Relaxed structures: I4/mmm Pr2O2Te(101) on Fm-3m HfO2(111)

3 cells of Pr2O2Te(101) on 8 of HfO2(111), with [1-3-1] along [2-31]; the film is strained by +4.8% and +0.9% in the plane and −2.0% along its normal. The learned potential PET-MAD placed the film on the substrate, for up to three pairs of terminations. DFT then relaxed up to 6 Å on each side of the interface, with the rest of the substrate held and the rest of the film rigid, and the same atoms of each slab alone.

The interface (56 Hf, 142 O, 30 Pr and 15 Te atoms), relaxed in r2SCAN+rVV10:
243
Lattice="-1.7812 9.2553 0 -8.9059 -3.0851 0 0 0 53.76" pbc="T T F"
O -8.904 -1.029 7.233
O -5.342 -1.029 7.233
O -7.123 2.056 7.233
O -3.56 2.056 7.233
O -8.904 5.141 7.233
O -5.342 5.141 7.233
O -1.779 5.141 7.233
O -3.56 8.227 7.233
Hf -7.128 -0.006 8.032
Hf -3.565 -0.006 8.032
Hf -8.909 3.079 8.032
Hf -5.346 3.079 8.032
Hf -1.784 3.079 8.032
Hf -7.128 6.164 8.032
Hf -3.565 6.164 8.032
Hf -1.784 9.249 8.032
O -7.124 -2.058 8.764
O -8.905 1.027 8.764
O -5.343 1.027 8.764
O -1.78 1.027 8.764
O -7.124 4.112 8.764
O -3.561 4.112 8.764
O -5.343 7.197 8.764
O -1.78 7.197 8.764
O -7.125 -0.002 10.166
O -3.562 -0.002 10.166
O -8.906 3.083 10.166
O -5.343 3.083 10.166
O -1.781 3.083 10.166
O -7.125 6.169 10.166
O -3.562 6.168 10.166
O -1.781 9.254 10.166
Hf -7.131 -2.059 10.907
Hf -8.912 1.026 10.907
Hf -5.35 1.026 10.907
Hf -1.787 1.026 10.907
Hf -7.131 4.111 10.907
Hf -3.568 4.111 10.907
Hf -5.35 7.197 10.907
Hf -1.787 7.197 10.907
O -8.906 -1.03 11.635
O -5.344 -1.03 11.635
O -7.125 2.055 11.635
O -3.563 2.055 11.635
O -8.906 5.14 11.635
O -5.344 5.14 11.635
O -1.781 5.14 11.635
O -3.563 8.225 11.635
O -7.125 -2.057 13.103
O -8.906 1.028 13.103
O -5.343 1.028 13.103
O -1.781 1.028 13.103
O -7.125 4.114 13.103
O -3.562 4.114 13.103
O -5.343 7.199 13.103
O -1.781 7.199 13.103
Hf -8.906 -1.028 13.83
Hf -5.343 -1.028 13.83
Hf -7.125 2.057 13.83
Hf -3.562 2.057 13.83
Hf -8.906 5.142 13.83
Hf -5.343 5.142 13.83
Hf -1.781 5.142 13.83
Hf -3.562 8.227 13.83
O -7.125 0 14.557
O -3.562 0 14.557
O 0 0 14.557
O -8.906 3.085 14.557
O -5.343 3.085 14.557
O -1.781 3.085 14.557
O -7.125 6.17 14.557
O -3.562 6.17 14.557
O -8.906 -1.028 16.012
O -5.343 -1.028 16.012
O -7.125 2.057 16.012
O -3.562 2.057 16.012
O -8.906 5.142 16.012
O -5.343 5.142 16.012
O -1.781 5.142 16.012
O -3.562 8.227 16.012
Hf -7.125 0 16.739
Hf -3.562 0 16.739
Hf 0 0 16.739
Hf -8.906 3.085 16.739
Hf -5.343 3.085 16.739
Hf -1.781 3.085 16.739
Hf -7.125 6.17 16.739
Hf -3.562 6.17 16.739
O -7.125 -2.057 17.466
O -8.906 1.028 17.466
O -5.343 1.028 17.466
O -1.781 1.028 17.466
O -7.125 4.114 17.466
O -3.562 4.114 17.466
O -5.343 7.199 17.466
O -1.781 7.199 17.466
O -7.125 0 18.92
O -3.562 0 18.92
O 0 0 18.92
O -8.906 3.085 18.92
O -5.343 3.085 18.92
O -1.781 3.085 18.92
O -7.125 6.17 18.92
O -3.562 6.17 18.92
Hf -7.125 -2.057 19.647
Hf -8.906 1.028 19.647
Hf -5.343 1.028 19.647
Hf -1.781 1.028 19.647
Hf -7.125 4.114 19.647
Hf -3.562 4.114 19.647
Hf -5.343 7.199 19.647
Hf -1.781 7.199 19.647
O -8.906 -1.028 20.374
O -5.343 -1.028 20.374
O -7.125 2.057 20.374
O -3.562 2.057 20.374
O -8.906 5.142 20.374
O -5.343 5.142 20.374
O -1.781 5.142 20.374
O -3.562 8.227 20.374
O -1.806 1.053 21.795
O -7.166 4.119 21.799
O -5.386 7.223 21.808
O -7.091 -2.08 21.874
O -5.311 1.012 21.869
O -8.954 1.068 21.867
O -3.498 4.077 21.888
O -1.723 7.161 21.888
Hf -5.329 -1.034 22.54
Hf -1.779 5.141 22.535
Hf -3.585 8.264 22.541
Hf -8.886 -1.036 22.625
Hf -7.121 2.05 22.62
Hf -3.552 2.028 22.595
Hf -5.393 5.129 22.553
Hf -8.88 5.156 22.613
O -3.639 6.202 23.212
O -7.158 0.018 23.257
O -3.489 0.006 23.344
O -0.072 0.031 23.274
O -5.409 3.113 23.274
O -1.726 2.957 23.43
O -7.081 6.103 23.35
O -8.781 3.138 23.457
O -5.33 -1.026 24.604
O -1.818 5.158 24.596
O -3.711 2.077 24.747
O -5.291 5.068 24.726
O -3.514 8.192 24.706
O -6.98 1.935 24.84
O -8.989 5.341 24.789
O -8.705 -1.111 24.867
Hf -3.547 6.129 25.281
Hf -6.958 -0.086 25.454
Hf -3.546 -0.011 25.543
Hf -8.96 3.131 25.537
Hf -5.365 3.144 25.453
Hf -1.841 3.103 25.509
Hf -1.912 9.203 25.455
Hf -7.117 6.167 25.557
O -1.834 1.066 26.129
O -7.198 4.11 26.137
O -3.498 4.178 26.245
O -5.297 7.154 26.184
O -1.829 7.154 26.208
O -9.104 1.146 26.296
O -5.211 0.728 26.436
O -6.646 -1.874 26.53
O -3.171 -0.762 28.737
Pr -5.51 -0.743 28.651
Pr -3.736 6.49 28.714
Pr -9.172 1.15 28.835
O -6.876 1.131 28.808
O -1.426 6.232 28.868
Te -8.586 -1.986 29.705
Te -6.712 5.363 29.657
Te -3.245 3.239 29.814
O -5.133 -0.062 30.794
O -3.364 7.148 30.788
O -8.682 1.992 30.883
Pr -2.785 -0.063 30.989
Pr -6.35 1.937 30.993
Pr -9.895 3.995 31.011
Pr -6.025 -1.62 32.339
Pr -4.265 5.579 32.347
Pr -0.706 3.5 32.382
O -7.226 0.409 32.659
O -1.899 5.572 32.661
O -5.442 7.638 32.653
Te -0.282 0.148 33.63
Te -3.845 2.205 33.63
Te -7.407 4.262 33.63
O -5.777 -1.149 34.593
O -9.339 0.908 34.593
O -3.996 6.05 34.593
Pr -3.382 -1.163 34.943
Pr -6.944 0.894 34.943
Pr -1.6 6.035 34.943
Pr -1.371 2.41 36.129
Pr -4.934 4.467 36.129
Pr -8.496 6.524 36.129
O -7.891 -0.693 36.485
O -2.547 4.449 36.485
O -6.109 6.506 36.485
Te -4.486 1.095 37.441
Te -8.048 3.151 37.441
Te -2.705 8.293 37.441
O -1.075 2.883 38.404
O -4.637 4.939 38.404
O -8.199 6.996 38.404
Pr -7.585 -0.217 38.754
Pr -2.242 4.925 38.754
Pr -5.804 6.982 38.754
Pr -2.013 1.3 39.941
Pr -5.575 3.356 39.941
Pr -9.137 5.413 39.941
O -8.532 -1.803 40.296
O -3.188 3.338 40.296
O -6.75 5.395 40.296
Te -5.127 -0.016 41.253
Te -8.689 2.041 41.253
Te -3.346 7.183 41.253
O -1.727 1.77 42.239
O -5.289 3.826 42.239
O -8.851 5.883 42.239
Pr -8.241 -1.291 42.532
Pr -2.897 3.851 42.532
Pr -6.46 5.908 42.532
Pr -2.608 0.236 43.894
Pr -6.17 2.293 43.894
Pr -9.733 4.349 43.894
O -0.239 0.232 44.14
O -3.801 2.289 44.14
O -7.363 4.345 44.14
Te -5.729 -1.047 45.148
Te -9.291 1.009 45.148
Te -3.947 6.151 45.148
O -2.133 1.064 46.093
O -5.695 3.121 46.093
O -9.258 5.177 46.093
Pr -8.741 -2.163 46.214
Pr -3.398 2.979 46.214
Pr -6.96 5.035 46.214

The strained slab of I4/mmm Pr2O2Te(101) alone (30 O, 30 Pr and 15 Te atoms), relaxed in r2SCAN+rVV10:
75
Lattice="-1.7812 9.2553 0 -8.9059 -3.0851 0 0 0 30.72" pbc="T T F"
Pr -5.618 -0.755 6.645
Pr -9.181 1.302 6.645
Pr -3.837 6.444 6.645
O -3.314 -0.878 6.698
O -6.877 1.179 6.698
O -1.533 6.321 6.698
Te -8.605 -1.818 7.719
Te -3.262 3.324 7.719
Te -6.824 5.381 7.719
O -5.199 -0.027 8.695
O -8.761 2.029 8.695
O -3.417 7.171 8.695
Pr -2.844 -0.062 8.897
Pr -6.407 1.995 8.897
Pr -9.969 4.051 8.897
Pr -6.099 -1.587 10.271
Pr -0.755 3.554 10.271
Pr -4.317 5.611 10.271
O -7.278 0.486 10.564
O -1.934 5.628 10.564
O -5.497 7.685 10.564
Te -0.337 0.191 11.547
Te -3.899 2.247 11.547
Te -7.462 4.304 11.547
O -5.832 -1.107 12.509
O -9.394 0.95 12.509
O -4.051 6.092 12.509
Pr -3.436 -1.121 12.859
Pr -6.999 0.936 12.859
Pr -1.655 6.078 12.859
Pr -1.426 2.452 14.046
Pr -4.989 4.509 14.046
Pr -8.551 6.566 14.046
O -7.945 -0.651 14.402
O -2.602 4.491 14.402
O -6.164 6.548 14.402
Te -4.54 1.137 15.358
Te -8.103 3.194 15.358
Te -2.759 8.335 15.358
O -6.473 -2.217 16.32
O -1.129 2.925 16.32
O -4.692 4.981 16.32
Pr -7.64 -0.175 16.67
Pr -2.296 4.967 16.67
Pr -5.859 7.024 16.67
Pr -2.067 1.342 17.857
Pr -5.63 3.399 17.857
Pr -9.192 5.455 17.857
O -8.586 -1.761 18.213
O -3.243 3.381 18.213
O -6.805 5.437 18.213
Te -5.182 0.026 19.169
Te -8.744 2.083 19.169
Te -3.401 7.225 19.169
O -1.781 1.812 20.155
O -5.344 3.869 20.155
O -8.906 5.925 20.155
Pr -8.296 -1.249 20.448
Pr -2.952 3.893 20.448
Pr -6.515 5.95 20.448
Pr -2.663 0.278 21.81
Pr -6.225 2.335 21.81
Pr -9.787 4.392 21.81
O -0.293 0.274 22.056
O -3.856 2.331 22.056
O -7.418 4.388 22.056
Te -5.783 -1.005 23.064
Te -9.346 1.051 23.064
Te -4.002 6.193 23.064
O -2.188 1.106 24.01
O -5.75 3.163 24.01
O -9.312 5.22 24.01
Pr -8.796 -2.121 24.131
Pr -3.453 3.021 24.131
Pr -7.015 5.078 24.131
